Relaxed structures: Pm-3m CsCl(110) on Fm-3m Cs2SnCl6(110)

3 cells of CsCl(110) on 1 of Cs2SnCl6(110), with [1-11] along [1-10]; the film is strained by +2.6% and +2.6% in the plane and −1.8% along its normal. The learned potential PET-MAD placed the film on the substrate, for up to three pairs of terminations. DFT then relaxed up to 6 Å on each side of the interface, with the rest of the substrate held and the rest of the film rigid, and the same atoms of each slab alone.

The interface (51 Cl, 31 Cs and 5 Sn atoms), relaxed in r2SCAN+rVV10:
87
Lattice="7.2744 0 0 0 10.2876 0 0 0 51.2" pbc="T T F"
Cl 5.512 0.003 6.638
Cl 1.758 10.284 6.639
Sn 7.272 10.285 8.3
Cl 0.001 2.454 8.365
Cs 3.639 2.467 8.402
Cs 3.639 7.818 8.392
Cl 7.268 7.829 8.359
Cl 1.714 10.283 10.09
Cl 5.558 10.285 10.089
Cl 1.918 5.147 10.247
Cl 5.355 5.141 10.245
Cs 0.002 2.559 11.989
Cl 3.631 2.695 12
Sn 3.638 5.145 12.005
Cl 3.639 7.597 12.001
Cs 0.002 7.729 11.989
Cl 1.904 5.144 13.736
Cl 5.371 5.144 13.736
Cl 1.734 0 13.906
Cl 5.541 0 13.906
Sn 0 0 15.64
Cl 0 2.452 15.64
Cs 3.637 2.572 15.64
Cs 3.637 7.716 15.64
Cl 0 7.836 15.64
Cl 1.734 0 17.373
Cl 5.541 0 17.373
Cl 1.904 5.144 17.543
Cl 5.371 5.144 17.543
Cs 7.272 2.55 19.278
Cl 3.637 2.695 19.271
Sn 3.636 5.15 19.28
Cl 3.637 7.591 19.309
Cs 0 7.71 19.306
Cl 1.912 5.135 21.035
Cl 5.362 5.134 21.038
Cl 1.709 10.243 21.183
Cl 5.536 10.233 21.164
Cs 3.621 2.464 22.803
Sn 7.249 0.007 22.939
Cl 7.266 2.456 22.855
Cl 0.019 7.828 22.987
Cs 3.657 7.743 23.103
Cl 1.793 0.031 24.594
Cl 5.521 0.01 24.612
Cl 2.027 4.82 27.315
Cl 4.288 8.217 27.312
Cs 0.589 8.396 27.334
Cs 3.179 1.403 27.523
Cs 5.677 4.816 27.491
Cl 6.781 1.498 27.635
Cs 3.122 6.587 30.18
Cl 6.794 6.592 30.217
Cs 0.773 3.17 30.29
Cl 4.368 3.175 30.286
Cl 1.944 9.983 30.254
Cs 5.571 9.985 30.279
Cs 3.158 1.44 33.097
Cl 6.795 1.44 33.097
Cl 1.946 4.869 33.097
Cs 5.583 4.869 33.097
Cs 0.733 8.298 33.097
Cl 4.371 8.298 33.097
Cs 0.733 3.154 35.938
Cl 4.371 3.154 35.938
Cs 3.158 6.584 35.938
Cl 6.795 6.584 35.938
Cl 1.946 10.013 35.938
Cs 5.583 10.013 35.938
Cs 3.158 1.44 38.779
Cl 6.795 1.44 38.779
Cl 1.946 4.869 38.779
Cs 5.583 4.869 38.779
Cs 0.733 8.298 38.779
Cl 4.371 8.298 38.779
Cl 4.362 3.149 41.636
Cs 0.745 3.163 41.631
Cs 3.17 6.593 41.631
Cl 6.787 6.579 41.636
Cl 1.937 10.008 41.636
Cs 5.595 10.022 41.631
Cs 3.159 1.44 44.462
Cl 6.794 1.438 44.454
Cl 1.945 4.867 44.454
Cs 5.583 4.869 44.462
Cs 0.734 8.299 44.462
Cl 4.37 8.296 44.454

The strained slab of Pm-3m CsCl(110) alone (21 Cl and 21 Cs atoms), relaxed in r2SCAN+rVV10:
42
Lattice="7.2744 0 0 0 10.2876 0 0 0 30.24" pbc="T T F"
Cs 3.155 1.443 6.589
Cl 6.788 1.441 6.611
Cl 1.938 4.87 6.611
Cs 5.58 4.872 6.589
Cs 0.73 8.301 6.589
Cl 4.363 8.299 6.611
Cs 0.731 3.155 9.429
Cl 4.367 3.154 9.41
Cs 3.156 6.584 9.429
Cl 6.792 6.583 9.41
Cl 1.942 10.013 9.41
Cs 5.581 10.013 9.429
Cs 3.156 1.439 12.286
Cl 6.793 1.439 12.286
Cl 1.944 4.869 12.286
Cs 5.581 4.869 12.286
Cs 0.731 8.298 12.286
Cl 4.369 8.298 12.286
Cs 0.731 3.154 15.127
Cl 4.369 3.154 15.127
Cs 3.156 6.583 15.127
Cl 6.793 6.583 15.127
Cl 1.944 10.012 15.127
Cs 5.581 10.012 15.127
Cs 3.156 1.439 17.968
Cl 6.793 1.439 17.968
Cl 1.944 4.869 17.968
Cs 5.581 4.869 17.968
Cs 0.731 8.298 17.968
Cl 4.369 8.298 17.968
Cl 4.36 3.149 20.825
Cs 0.743 3.163 20.82
Cs 3.168 6.592 20.82
Cl 6.785 6.578 20.825
Cl 1.935 10.007 20.825
Cs 5.593 10.021 20.82
Cl 6.793 1.437 23.643
Cl 1.943 4.867 23.643
Cl 4.368 8.296 23.643
Cs 3.157 1.44 23.651
Cs 5.582 4.869 23.651
Cs 0.732 8.298 23.651
